Relaxed structures from a DFT study of As substituting for Si at the coincidence interface of B20 CoSi(001) with Ta-terminated WC-type TaN(0001)

They can include metastable forms and reference structures, such as a clean host or a free molecule. Learned potentials proposed many of the starting structures, and made any amorphous part.

A periodic cell (AsCo80N63Si79Ta84), relaxed in r2SCAN with the first 74 atoms held:
307
Lattice="8.7644 0 0 -4.3822 17.5288 0 -0.3116 -1.0505 22.454" pbc="T T T"
Co 3.882 3.992 0.503
Co -0.502 4.121 0.508
Co 3.947 8.681 0.545
Co -0.561 8.758 0.528
Si 7.466 1.862 0.631
Si 3.067 6.29 0.577
Si -1.336 6.476 0.585
Si 2.982 1.716 0.663
Si 3.086 10.933 0.671
Si -1.466 11.014 0.71
Co -0.606 13.179 0.732
Co -0.593 17.106 0.742
Co 4.016 17.264 0.721
Co 4.055 13.082 0.756
Si 3.081 15.164 0.82
Si 1.692 13.062 0.906
Si -1.637 15.138 0.925
Si 1.684 17.248 0.906
Si 1.688 8.6 0.998
Si 1.69 4.043 1.128
Si 6.053 4.155 1.085
Co 0.833 6.434 1.306
Co 5.19 6.435 1.349
Si 6.054 8.641 1.275
Co 0.816 10.894 1.315
Co 5.2 1.917 1.366
Co 0.803 1.946 1.489
Co 0.853 15.151 1.524
Si -2.711 17.23 1.525
Co 5.17 10.843 1.577
Si -2.705 12.961 1.594
Co -3.662 15.147 1.78
N -0.018 4.941 19.437
N -0.019 -0.039 19.543
N 2.909 -0.026 19.532
N 5.828 0.007 19.532
N 7.292 2.448 19.5
N 1.429 2.474 19.473
N 4.379 2.505 19.486
N 2.913 4.954 19.464
N 5.825 4.983 19.461
N -1.473 7.415 19.494
N 1.437 7.44 19.463
N 4.38 7.473 19.518
N 0.001 9.927 19.483
N 2.921 9.933 19.542
N -2.922 9.959 19.544
N -1.463 12.439 19.6
N 1.44 12.474 19.552
N 4.381 12.469 19.633
N -2.93 14.991 19.624
N 0.008 15.025 19.561
N 2.909 14.967 19.618
Ta -1.467 4.138 20.834
Ta 2.89 1.722 20.862
Ta 2.886 6.648 20.875
Ta -1.422 9.074 20.869
Ta 4.372 -0.806 21.004
Ta 7.263 -0.847 20.96
Ta 0.023 1.628 21.005
Ta 5.803 1.726 21.044
Ta 1.437 4.118 21.017
Ta 4.364 4.226 20.956
Ta 0.008 6.552 20.969
Ta 5.821 6.644 21.05
Ta 1.441 9.048 21.025
Ta 4.381 9.159 21.033
Ta 0.008 11.543 21.02
Ta 2.894 11.606 20.99
Ta -1.439 14.159 20.99
Ta 1.46 -0.855 21.132
Ta 1.414 14.095 21.057
Ta -2.907 11.592 21.153
Ta 4.412 14.145 21.185
Co -1.405 5.437 2.615
Co 2.987 5.399 2.645
Co 7.335 0.996 2.731
Si 3.881 3.24 2.728
Si -0.537 3.277 2.731
Si -0.498 7.73 2.708
Si 3.852 7.707 2.716
Co 2.943 9.843 2.704
Co -1.393 9.893 2.744
Co 3.017 1.013 2.819
Si -0.473 12.108 2.865
Si 3.82 12.085 2.908
Co 2.934 14.166 2.882
Si -0.489 16.394 2.943
Co -1.392 14.214 2.979
Si 3.793 16.441 2.964
Si 0.843 5.486 3.457
Si 5.235 5.482 3.472
Si 0.834 9.901 3.525
Si 0.824 1.081 3.634
Si 5.238 1.057 3.58
Co 1.732 3.222 3.596
Co 6.107 3.217 3.575
Co 1.718 7.649 3.578
Co 6.112 7.651 3.573
Si 5.222 9.883 3.624
Si 0.843 14.231 3.707
Co -2.66 12.015 3.781
Co 1.703 12.01 3.771
Si -3.561 14.24 3.821
Co -2.662 16.375 3.825
Co 1.707 16.358 3.801
Co -0.482 4.174 4.833
Co 3.927 4.163 4.833
Si -1.344 6.319 4.874
Si 3.033 6.311 4.858
Co -0.485 8.566 4.876
Co 3.898 8.552 4.886
Co 3.919 -0.216 5.037
Co 8.275 -0.215 5.039
Si 3.03 1.919 4.972
Si 7.405 1.921 4.965
Si -1.342 10.694 5.035
Si 3.021 10.681 5.027
Co -0.481 12.924 5.075
Co 3.886 12.913 5.074
Si 3.015 15.063 5.143
Si -1.351 15.073 5.158
Si 1.644 4.128 5.681
Si 6.061 4.113 5.699
Co 0.773 6.372 5.738
Co 5.18 6.373 5.733
Si 1.649 8.511 5.735
Co 0.772 1.979 5.823
Co 5.197 1.964 5.821
Si 6.054 8.503 5.761
Si 1.635 -0.258 5.9
Co 0.771 10.737 5.886
Co 5.156 10.742 5.913
Si -2.723 12.872 5.946
Si 1.654 12.87 5.925
Si 1.661 17.249 5.899
Co -3.613 15.127 6.019
Co 0.786 15.112 5.996
Si 3.865 3.292 7.035
Co -1.396 5.432 7
Co 2.975 5.432 6.963
Co 2.963 1.072 7.13
Co 7.363 1.071 7.133
Si 3.859 7.676 7.099
Co -1.421 9.794 7.144
Co 2.946 9.802 7.142
Si -0.536 3.305 7.16
Si -0.552 7.655 7.166
Si -0.543 12.041 7.316
Si 3.846 12.045 7.326
Co -1.43 14.201 7.291
Co 2.959 14.192 7.275
Si -0.533 16.45 7.289
Si 3.843 16.468 7.368
Si 5.272 5.503 7.832
Co 1.7 3.284 7.89
Si 0.791 5.462 7.86
Co 1.667 7.614 7.935
Si 5.243 1.146 7.992
Si 0.778 1.17 8.028
Co 6.145 3.235 7.988
Co 6.114 7.586 8.023
Si 0.776 9.843 7.982
Si 5.244 9.854 8.021
Co 1.687 11.97 8.141
Si -3.574 14.28 8.149
Si 0.832 14.256 8.134
Co -2.661 11.983 8.195
Co 1.735 16.409 8.181
Co -2.689 16.461 8.152
Co 3.975 4.202 9.055
Si 3.032 6.26 9.175
Co 3.905 8.544 9.233
Co 3.895 -0.104 9.339
Si 3.017 2.03 9.307
Co -0.531 4.233 9.347
Co -0.526 8.524 9.382
Co -0.507 12.972 9.483
Co 3.868 12.977 9.504
Co 8.247 -0.06 9.555
Si 3.043 10.69 9.568
Si -1.371 15.195 9.612
Si -1.363 10.716 9.772
Si 2.996 15.133 9.841
Si 7.378 2.119 9.925
Si 1.958 4.232 9.937
Si -1.382 6.339 9.876
Si 5.995 4.286 10.029
Co 0.911 2.25 10.146
Co 5.042 2.165 10.126
Co 0.921 6.213 10.062
Co 5.007 6.356 10.076
As 1.765 8.34 10.133
Si 5.984 -0.049 10.207
Si 1.734 0.058 10.173
Si 5.977 8.429 10.153
Si 1.628 12.816 10.245
Co 0.837 10.563 10.254
Co 5.182 10.661 10.291
Si -2.742 12.992 10.252
Co 0.744 15.201 10.312
Co -3.531 15.282 10.332
Ta 4.342 4.151 12.113
Ta 2.901 6.619 12.143
Ta 2.902 1.59 12.158
Ta 7.319 4.051 12.242
Ta -1.445 9.235 12.233
Ta 2.932 11.63 12.246
Ta -1.449 14.169 12.247
Ta -0.02 1.519 12.275
Ta 5.848 1.589 12.33
Ta 1.399 4.137 12.303
Ta 5.875 6.645 12.292
Ta -0.044 6.654 12.282
Ta 4.349 9.144 12.256
Ta 0.009 11.74 12.309
Ta 4.36 14.075 12.331
Ta 2.931 16.568 12.279
Ta -0.01 16.679 12.282
Ta 1.474 9.237 12.415
Ta -2.93 11.662 12.444
Ta 1.485 14.172 12.419
Ta -2.965 16.592 12.441
N 1.445 2.42 13.7
N 4.363 2.453 13.675
N 5.83 4.945 13.675
N -0.035 4.991 13.736
N 2.909 4.972 13.664
N -1.47 7.513 13.737
N 1.449 7.474 13.727
N 4.38 7.47 13.715
N -0.012 -0.093 13.825
N 2.908 -0.055 13.767
N 5.83 -0.084 13.771
N 7.306 2.443 13.755
N -0.016 10.022 13.779
N 2.937 9.988 13.788
N 5.833 9.963 13.77
N -1.462 12.504 13.816
N 1.457 12.47 13.811
N 4.387 12.459 13.848
N -2.928 14.931 13.811
N -0.012 14.99 13.784
N 2.935 14.955 13.838
Ta 2.91 1.622 15.144
Ta 1.446 4.125 15.142
Ta 4.368 4.125 15.108
Ta 7.289 4.124 15.146
Ta 2.913 6.634 15.127
Ta -0.011 1.613 15.185
Ta 5.829 1.616 15.18
Ta -0.012 6.643 15.161
Ta 5.831 6.633 15.155
Ta -1.468 9.145 15.183
Ta 1.455 9.142 15.211
Ta 4.378 9.134 15.192
Ta 2.92 11.644 15.232
Ta -0.005 11.652 15.23
Ta -1.463 14.146 15.235
Ta -2.927 16.635 15.249
Ta -0.011 16.647 15.208
Ta 2.912 16.639 15.225
Ta -2.923 11.642 15.263
Ta 1.456 14.142 15.258
Ta 4.379 14.135 15.265
N 1.449 2.458 16.604
N 4.369 2.464 16.595
N 7.291 2.451 16.614
N -0.009 4.959 16.591
N 2.91 4.96 16.576
N 5.824 4.962 16.584
N -1.475 7.462 16.611
N 1.453 7.462 16.607
N 4.373 7.464 16.609
N -0.006 9.971 16.648
N -0.01 -0.054 16.669
N 2.912 -0.046 16.651
N 5.832 -0.046 16.654
N 2.921 9.97 16.658
N 5.833 9.967 16.661
N -1.467 12.478 16.697
N 1.458 12.473 16.688
N 4.377 12.474 16.712
N -2.929 14.971 16.709
N -0.009 14.982 16.686
N 2.919 14.973 16.704
Ta 2.909 1.631 18.046
Ta -1.478 4.126 18.023
Ta 1.448 4.129 18.043
Ta 4.369 4.136 18.032
Ta -0.012 6.622 18.045
Ta 2.912 6.626 18.032
Ta -0.015 1.622 18.077
Ta 5.828 1.633 18.079
Ta 5.828 6.631 18.062
Ta -1.471 9.124 18.066
Ta 1.457 9.128 18.087
Ta 4.377 9.133 18.101
Ta -0.005 11.635 18.119
Ta 2.918 11.635 18.131
Ta -1.466 14.145 18.148
Ta 1.454 14.146 18.146
Ta -2.933 16.65 18.145
Ta -0.01 16.663 18.11
Ta 2.91 16.65 18.118
Ta -2.928 11.638 18.163
Ta 4.377 14.142 18.187

A periodic cell (AsCo80N63Si79Ta84), relaxed in r2SCAN with the first 74 atoms held:
307
Lattice="8.7644 0 0 -4.3822 17.5288 0 -0.3116 -1.0505 22.454" pbc="T T T"
Co 3.882 3.992 0.503
Co -0.502 4.121 0.508
Co 3.947 8.681 0.545
Co -0.561 8.758 0.528
Si 7.466 1.862 0.631
Si 3.067 6.29 0.577
Si -1.336 6.476 0.585
Si 2.982 1.716 0.663
Si 3.086 10.933 0.671
Si -1.466 11.014 0.71
Co -0.606 13.179 0.732
Co -0.593 17.106 0.742
Co 4.016 17.264 0.721
Co 4.055 13.082 0.756
Si 3.081 15.164 0.82
Si 1.692 13.062 0.906
Si -1.637 15.138 0.925
Si 1.684 17.248 0.906
Si 1.688 8.6 0.998
Si 1.69 4.043 1.128
Si 6.053 4.155 1.085
Co 0.833 6.434 1.306
Co 5.19 6.435 1.349
Si 6.054 8.641 1.275
Co 0.816 10.894 1.315
Co 5.2 1.917 1.366
Co 0.803 1.946 1.489
Co 0.853 15.151 1.524
Si -2.711 17.23 1.525
Co 5.17 10.843 1.577
Si -2.705 12.961 1.594
Co -3.662 15.147 1.78
N -0.018 4.941 19.437
N -0.019 -0.039 19.543
N 2.909 -0.026 19.532
N 5.828 0.007 19.532
N 7.292 2.448 19.5
N 1.429 2.474 19.473
N 4.379 2.505 19.486
N 2.913 4.954 19.464
N 5.825 4.983 19.461
N -1.473 7.415 19.494
N 1.437 7.44 19.463
N 4.38 7.473 19.518
N 0.001 9.927 19.483
N 2.921 9.933 19.542
N -2.922 9.959 19.544
N -1.463 12.439 19.6
N 1.44 12.474 19.552
N 4.381 12.469 19.633
N -2.93 14.991 19.624
N 0.008 15.025 19.561
N 2.909 14.967 19.618
Ta -1.467 4.138 20.834
Ta 2.89 1.722 20.862
Ta 2.886 6.648 20.875
Ta -1.422 9.074 20.869
Ta 4.372 -0.806 21.004
Ta 7.263 -0.847 20.96
Ta 0.023 1.628 21.005
Ta 5.803 1.726 21.044
Ta 1.437 4.118 21.017
Ta 4.364 4.226 20.956
Ta 0.008 6.552 20.969
Ta 5.821 6.644 21.05
Ta 1.441 9.048 21.025
Ta 4.381 9.159 21.033
Ta 0.008 11.543 21.02
Ta 2.894 11.606 20.99
Ta -1.439 14.159 20.99
Ta 1.46 -0.855 21.132
Ta 1.414 14.095 21.057
Ta -2.907 11.592 21.153
Ta 4.412 14.145 21.185
Co -1.404 5.438 2.615
Co 2.99 5.4 2.645
Co 7.335 0.997 2.73
Si 3.882 3.241 2.728
Si -0.536 3.279 2.73
Si -0.495 7.731 2.708
Si 3.855 7.708 2.717
Co 2.945 9.843 2.705
Co -1.389 9.893 2.745
Co 3.017 1.014 2.818
Si -0.47 12.105 2.867
Si 3.821 12.083 2.912
Co 2.936 14.164 2.883
Si -0.489 16.393 2.942
Co -1.391 14.211 2.98
Si 3.794 16.441 2.963
Si 0.845 5.487 3.457
Si 5.237 5.483 3.472
Si 0.838 9.9 3.529
Si 0.825 1.083 3.633
Si 5.239 1.059 3.577
Co 1.733 3.224 3.596
Co 6.108 3.219 3.573
Co 1.721 7.65 3.579
Co 6.117 7.651 3.574
Si 5.227 9.882 3.625
Si 0.844 14.228 3.705
Co -2.656 12.011 3.786
Co 1.705 12.005 3.781
Si -3.561 14.236 3.822
Co -2.663 16.374 3.823
Co 1.709 16.359 3.796
Co -0.479 4.173 4.832
Co 3.928 4.165 4.834
Si -1.339 6.318 4.873
Si 3.036 6.311 4.86
Co -0.479 8.566 4.879
Co 3.907 8.55 4.888
Co 3.917 -0.213 5.033
Co 8.277 -0.213 5.036
Si 3.031 1.923 4.971
Si 7.407 1.924 4.962
Si -1.334 10.691 5.046
Si 3.026 10.676 5.036
Co -0.476 12.919 5.081
Co 3.887 12.909 5.081
Si 3.016 15.061 5.14
Si -1.354 15.072 5.152
Si 1.648 4.131 5.682
Si 6.063 4.114 5.697
Co 0.777 6.368 5.733
Co 5.188 6.372 5.731
Si 1.656 8.505 5.739
Co 0.775 1.982 5.821
Co 5.197 1.968 5.817
Si 6.065 8.502 5.767
Si 1.636 -0.256 5.898
Si 6.043 -0.271 5.889
Co 0.78 10.726 5.913
Co 5.164 10.735 5.92
Si -2.723 12.867 5.949
Si 1.659 12.864 5.934
Co -3.615 15.127 6.019
Co 0.786 15.119 5.977
Si 3.867 3.298 7.038
Co -1.391 5.431 6.999
Co 2.975 5.438 6.97
Co 2.963 1.079 7.128
Co 7.365 1.075 7.128
Si 3.869 7.665 7.096
Co 2.963 9.784 7.147
Si -0.534 3.307 7.158
Si -0.537 7.65 7.172
Co -1.402 9.783 7.166
Si -0.537 12.031 7.318
Si 3.849 12.033 7.338
Co -1.433 14.203 7.281
Co 2.956 14.197 7.281
Si -0.536 16.459 7.28
Si 3.847 16.477 7.359
Si 5.274 5.501 7.83
Co 1.702 3.289 7.892
Si 0.795 5.467 7.866
Co 1.675 7.603 7.935
Si 0.783 1.176 8.025
Si 5.243 1.151 7.987
Co 6.144 3.237 7.984
Co 6.134 7.575 8.028
Si 0.81 9.804 8.026
Si 5.254 9.841 8.023
Si 0.808 14.284 8.09
Co 1.7 11.947 8.153
Co -2.656 11.977 8.196
Si -3.573 14.28 8.15
Co 1.732 16.423 8.168
Co -2.685 16.462 8.151
Co 3.972 4.216 9.059
Si 3.026 6.298 9.208
Co 3.927 8.509 9.234
Co 3.896 -0.096 9.336
Si 3.018 2.039 9.31
Co -0.525 4.231 9.342
Co -0.497 8.495 9.418
Co 8.258 -0.045 9.547
Co -0.507 12.981 9.465
Co 3.871 12.979 9.5
Si 3.036 10.553 9.595
Si -1.367 15.207 9.621
Si -1.354 10.691 9.749
Si 3.028 15.201 9.784
Si 7.382 2.123 9.927
Si 1.955 4.248 9.934
Si -1.373 6.328 9.866
Si 5.999 4.28 10.024
Co 5.045 2.169 10.124
Co 0.914 2.258 10.149
Co 0.925 6.232 10.071
Co 5.022 6.343 10.078
Si 1.795 8.32 10.089
Si 5.988 -0.042 10.205
Si 1.738 0.064 10.175
Si 5.996 8.414 10.155
Si -2.74 12.986 10.249
Co 0.849 10.49 10.292
Co 5.19 10.65 10.288
As 1.619 12.804 10.286
Co 0.76 15.222 10.299
Co -3.527 15.281 10.334
Ta 4.344 4.15 12.109
Ta 2.896 6.629 12.131
Ta 2.905 1.592 12.157
Ta 7.323 4.054 12.238
Ta 4.331 9.14 12.238
Ta -1.448 9.242 12.232
Ta -0.018 1.519 12.275
Ta 5.85 1.588 12.328
Ta 1.402 4.139 12.301
Ta 5.875 6.648 12.293
Ta -0.039 6.667 12.273
Ta 2.939 11.624 12.258
Ta -0.017 11.738 12.326
Ta 4.363 14.081 12.339
Ta -1.459 14.166 12.25
Ta 2.933 16.566 12.277
Ta -0.006 16.677 12.281
Ta 1.459 9.226 12.397
Ta -2.942 11.66 12.445
Ta 1.482 14.182 12.435
Ta -2.962 16.594 12.442
N 1.446 2.42 13.699
N 4.364 2.453 13.674
N 5.83 4.947 13.671
N -0.035 4.994 13.731
N 2.908 4.972 13.661
N -1.472 7.515 13.735
N 1.448 7.476 13.722
N 4.376 7.472 13.707
N -0.011 -0.092 13.825
N 2.908 -0.055 13.768
N 5.831 -0.083 13.772
N 7.307 2.444 13.752
N -0.022 10.02 13.78
N 2.929 9.985 13.781
N 5.828 9.963 13.768
N -1.468 12.502 13.821
N 1.45 12.468 13.812
N -2.929 14.931 13.815
N -0.013 14.991 13.787
N 2.933 14.957 13.843
N 4.382 12.459 13.853
Ta 2.91 1.623 15.144
Ta 1.446 4.125 15.14
Ta 4.368 4.126 15.106
Ta 7.289 4.125 15.144
Ta 2.912 6.634 15.123
Ta -0.011 1.615 15.185
Ta 5.829 1.617 15.179
Ta -0.014 6.644 15.158
Ta 5.829 6.634 15.152
Ta -1.472 9.144 15.183
Ta 1.452 9.14 15.206
Ta 4.375 9.134 15.187
Ta 2.915 11.642 15.232
Ta -0.009 11.651 15.234
Ta -1.465 14.146 15.238
Ta -0.011 16.648 15.209
Ta 2.912 16.64 15.227
Ta -2.927 11.641 15.265
Ta 1.454 14.142 15.262
Ta 4.377 14.135 15.269
Ta -2.928 16.636 15.25
N 1.449 2.459 16.603
N 4.369 2.465 16.595
N 7.291 2.452 16.614
N -0.01 4.96 16.589
N 2.91 4.961 16.573
N 5.824 4.963 16.582
N -1.476 7.462 16.609
N 1.452 7.462 16.605
N 4.371 7.465 16.606
N -0.008 9.97 16.647
N -0.011 -0.053 16.67
N 2.912 -0.045 16.651
N 5.832 -0.045 16.655
N 2.918 9.969 16.656
N 5.83 9.966 16.66
N -1.47 12.478 16.698
N 1.456 12.473 16.689
N 4.375 12.473 16.713
N -2.93 14.971 16.711
N -0.011 14.982 16.688
N 2.918 14.973 16.706
Ta 2.909 1.632 18.046
Ta -1.478 4.127 18.022
Ta 1.448 4.13 18.043
Ta 4.369 4.137 18.031
Ta -0.012 6.622 18.044
Ta 2.912 6.627 18.031
Ta -0.015 1.623 18.077
Ta 5.828 1.633 18.079
Ta 5.827 6.631 18.061
Ta -1.472 9.124 18.066
Ta 1.456 9.128 18.086
Ta 4.376 9.133 18.099
Ta -0.007 11.634 18.12
Ta 2.917 11.634 18.131
Ta -1.466 14.145 18.149
Ta 1.453 14.146 18.147
Ta -2.933 16.651 18.146
Ta -0.01 16.663 18.11
Ta 2.91 16.651 18.119
Ta -2.929 11.638 18.164
Ta 4.376 14.142 18.188

A periodic cell (AsCo80N63Si79Ta84), relaxed in r2SCAN with the first 74 atoms held:
307
Lattice="8.7644 0 0 -4.3822 17.5288 0 -0.3116 -1.0505 22.454" pbc="T T T"
Co 3.882 3.992 0.503
Co -0.502 4.121 0.508
Co 3.947 8.681 0.545
Co -0.561 8.758 0.528
Si 7.466 1.862 0.631
Si 3.067 6.29 0.577
Si -1.336 6.476 0.585
Si 2.982 1.716 0.663
Si 3.086 10.933 0.671
Si -1.466 11.014 0.71
Co -0.606 13.179 0.732
Co -0.593 17.106 0.742
Co 4.016 17.264 0.721
Co 4.055 13.082 0.756
Si 3.081 15.164 0.82
Si 1.692 13.062 0.906
Si -1.637 15.138 0.925
Si 1.684 17.248 0.906
Si 1.688 8.6 0.998
Si 1.69 4.043 1.128
Si 6.053 4.155 1.085
Co 0.833 6.434 1.306
Co 5.19 6.435 1.349
Si 6.054 8.641 1.275
Co 0.816 10.894 1.315
Co 5.2 1.917 1.366
Co 0.803 1.946 1.489
Co 0.853 15.151 1.524
Si -2.711 17.23 1.525
Co 5.17 10.843 1.577
Si -2.705 12.961 1.594
Co -3.662 15.147 1.78
N -0.018 4.941 19.437
N -0.019 -0.039 19.543
N 2.909 -0.026 19.532
N 5.828 0.007 19.532
N 7.292 2.448 19.5
N 1.429 2.474 19.473
N 4.379 2.505 19.486
N 2.913 4.954 19.464
N 5.825 4.983 19.461
N -1.473 7.415 19.494
N 1.437 7.44 19.463
N 4.38 7.473 19.518
N 0.001 9.927 19.483
N 2.921 9.933 19.542
N -2.922 9.959 19.544
N -1.463 12.439 19.6
N 1.44 12.474 19.552
N 4.381 12.469 19.633
N -2.93 14.991 19.624
N 0.008 15.025 19.561
N 2.909 14.967 19.618
Ta -1.467 4.138 20.834
Ta 2.89 1.722 20.862
Ta 2.886 6.648 20.875
Ta -1.422 9.074 20.869
Ta 4.372 -0.806 21.004
Ta 7.263 -0.847 20.96
Ta 0.023 1.628 21.005
Ta 5.803 1.726 21.044
Ta 1.437 4.118 21.017
Ta 4.364 4.226 20.956
Ta 0.008 6.552 20.969
Ta 5.821 6.644 21.05
Ta 1.441 9.048 21.025
Ta 4.381 9.159 21.033
Ta 0.008 11.543 21.02
Ta 2.894 11.606 20.99
Ta -1.439 14.159 20.99
Ta 1.46 -0.855 21.132
Ta 1.414 14.095 21.057
Ta -2.907 11.592 21.153
Ta 4.412 14.145 21.185
Co -1.405 5.436 2.615
Co 2.989 5.398 2.645
Co 7.334 0.995 2.73
Si 3.881 3.239 2.729
Si -0.537 3.276 2.731
Si -0.497 7.727 2.708
Si 3.854 7.704 2.717
Co 2.944 9.839 2.703
Co -1.39 9.889 2.744
Co 3.017 1.012 2.819
Si -0.472 12.102 2.864
Si 3.82 12.079 2.906
Co 2.934 14.162 2.879
Si -0.489 16.392 2.942
Co -1.389 14.21 2.978
Si 3.793 16.44 2.961
Si 0.844 5.483 3.457
Si 5.235 5.48 3.473
Si 0.836 9.893 3.527
Si 0.825 1.08 3.634
Si 5.238 1.055 3.58
Co 1.733 3.22 3.597
Co 6.106 3.216 3.574
Co 1.72 7.645 3.579
Co 6.116 7.647 3.574
Si 5.225 9.877 3.623
Si 0.844 14.224 3.704
Co -2.655 12.005 3.78
Co 1.704 11.998 3.77
Si -3.559 14.233 3.816
Co -2.661 16.372 3.823
Co 1.707 16.355 3.797
Co -0.481 4.169 4.833
Co 3.926 4.161 4.836
Si -1.342 6.314 4.875
Si 3.035 6.307 4.862
Co 3.905 8.546 4.888
Co -0.481 8.561 4.878
Co 3.92 -0.22 5.037
Co 8.274 -0.217 5.035
Si 3.03 1.916 4.974
Si 7.404 1.92 4.963
Si -1.336 10.684 5.044
Si 3.025 10.671 5.031
Co -0.477 12.911 5.074
Co 3.895 12.896 5.065
Si 3.017 15.054 5.127
Si -1.348 15.065 5.151
Si 1.646 4.127 5.684
Si 6.061 4.11 5.699
Co 0.774 6.364 5.734
Co 5.184 6.369 5.733
Si 1.654 8.5 5.739
Co 0.772 1.977 5.823
Co 5.196 1.961 5.821
Si 6.062 8.497 5.766
Si 1.634 -0.264 5.898
Co 0.778 10.718 5.907
Co 5.165 10.728 5.916
Si 1.656 12.848 5.919
Si -2.719 12.858 5.941
Si 1.661 17.242 5.899
Co -3.611 15.116 6.005
Co 0.787 15.105 5.988
Si 3.864 3.294 7.039
Co -1.395 5.427 7
Co 2.971 5.435 6.972
Co 2.96 1.066 7.13
Co 7.361 1.069 7.129
Si 3.866 7.666 7.103
Co 2.957 9.785 7.144
Si -0.537 3.302 7.16
Si -0.542 7.645 7.171
Co -1.407 9.777 7.166
Co 2.961 14.167 7.222
Si -0.535 12.018 7.317
Si 3.847 12.026 7.33
Co -1.418 14.187 7.279
Si -0.529 16.442 7.284
Si 3.843 16.469 7.34
Si 5.271 5.5 7.832
Co 1.699 3.283 7.892
Si 0.792 5.463 7.867
Co 1.673 7.601 7.935
Si 5.24 1.144 7.986
Si 0.776 1.167 8.027
Co 6.141 3.233 7.986
Co 6.126 7.575 8.028
Si 0.809 9.803 8.026
Si 5.246 9.838 8.022
Si -3.558 14.246 8.119
Si 0.832 14.23 8.112
Co -2.699 16.451 8.148
Co 1.703 11.944 8.152
Co -2.661 11.97 8.187
Co 1.746 16.393 8.189
Co 3.968 4.215 9.059
Si 3.02 6.3 9.212
Co 3.911 8.527 9.243
Co 3.895 -0.108 9.327
Si 3.013 2.033 9.307
Co -0.529 4.23 9.344
Co -0.505 8.491 9.41
Co -0.504 12.946 9.472
Co 3.866 12.97 9.509
Co 8.25 -0.042 9.564
Si 3.015 10.602 9.632
Si -1.36 15.168 9.574
Si -1.36 10.686 9.741
Si 7.38 2.129 9.936
Si 1.95 4.245 9.932
Si -1.378 6.329 9.871
Si 5.995 4.281 10.027
As 3.011 15.127 10.011
Co 5.036 2.171 10.122
Co 0.912 2.251 10.148
Co 0.92 6.231 10.07
Co 5.017 6.347 10.078
Si 1.781 8.328 10.087
Si 5.965 -0.001 10.208
Si 1.744 0.053 10.174
Si 5.987 8.418 10.154
Si -2.729 12.973 10.249
Co 0.827 10.497 10.294
Co 5.188 10.655 10.289
Si 1.591 12.725 10.258
Co 0.717 15.207 10.307
Co -3.473 15.258 10.324
Ta 4.343 4.155 12.111
Ta 2.896 6.635 12.131
Ta 2.903 1.595 12.157
Ta 7.323 4.061 12.242
Ta 4.332 9.144 12.237
Ta -1.446 9.246 12.229
Ta -1.45 14.175 12.244
Ta -0.02 1.527 12.28
Ta 5.847 1.605 12.336
Ta 1.402 4.143 12.302
Ta -0.038 6.67 12.273
Ta 5.874 6.652 12.292
Ta 2.934 11.635 12.255
Ta -0.001 11.748 12.319
Ta 2.922 16.597 12.313
Ta -0.012 16.681 12.287
Ta 1.462 9.23 12.397
Ta -2.937 11.662 12.445
Ta 4.369 14.08 12.354
Ta 1.486 14.166 12.416
Ta -2.963 16.599 12.447
N 1.445 2.425 13.702
N 4.361 2.458 13.678
N -0.034 4.998 13.732
N 2.908 4.976 13.662
N 5.829 4.952 13.674
N -1.472 7.518 13.735
N 1.448 7.479 13.722
N 4.376 7.476 13.707
N -0.014 -0.085 13.833
N 2.907 -0.051 13.77
N 5.83 -0.075 13.777
N 7.306 2.451 13.758
N -0.02 10.022 13.777
N 2.93 9.989 13.781
N 5.831 9.966 13.768
N -1.465 12.506 13.819
N 1.451 12.474 13.812
N -2.928 14.937 13.817
N -0.01 14.995 13.782
N 2.934 14.959 13.845
N 4.386 12.462 13.855
Ta 2.909 1.626 15.146
Ta 1.446 4.129 15.141
Ta 4.367 4.13 15.108
Ta 7.289 4.13 15.146
Ta 2.912 6.638 15.123
Ta -0.012 1.619 15.189
Ta 5.828 1.621 15.184
Ta -0.013 6.647 15.158
Ta 5.829 6.638 15.153
Ta -1.471 9.147 15.181
Ta 1.452 9.143 15.205
Ta 4.375 9.137 15.187
Ta 2.916 11.645 15.232
Ta -0.008 11.653 15.232
Ta -1.464 14.148 15.236
Ta 2.911 16.642 15.234
Ta -0.011 16.65 15.211
Ta -2.925 11.644 15.264
Ta 1.454 14.144 15.259
Ta 4.378 14.137 15.272
Ta -2.928 16.639 15.253
N 1.449 2.462 16.605
N 4.368 2.467 16.596
N 7.29 2.455 16.616
N -0.01 4.962 16.59
N 2.91 4.963 16.574
N 5.824 4.965 16.583
N -1.476 7.464 16.609
N 1.452 7.464 16.605
N 4.372 7.467 16.606
N -0.007 9.972 16.646
N -0.01 -0.051 16.673
N 2.912 -0.044 16.652
N 5.831 -0.043 16.658
N 2.919 9.971 16.655
N 5.831 9.969 16.66
N -1.469 12.48 16.698
N 1.456 12.475 16.688
N 4.376 12.475 16.714
N -2.929 14.973 16.712
N -0.01 14.983 16.686
N 2.918 14.974 16.707
Ta 2.909 1.633 18.047
Ta -1.478 4.128 18.023
Ta 1.448 4.131 18.043
Ta 4.369 4.138 18.032
Ta -0.012 6.623 18.044
Ta 2.912 6.628 18.031
Ta -0.015 1.624 18.078
Ta 5.828 1.635 18.08
Ta 5.827 6.632 18.061
Ta -1.472 9.125 18.066
Ta 1.456 9.129 18.086
Ta 4.376 9.134 18.099
Ta -0.006 11.635 18.12
Ta 2.918 11.635 18.131
Ta -1.466 14.145 18.149
Ta 1.453 14.147 18.147
Ta -2.933 16.652 18.147
Ta -0.01 16.664 18.111
Ta 2.91 16.651 18.121
Ta -2.929 11.639 18.164
Ta 4.376 14.142 18.189
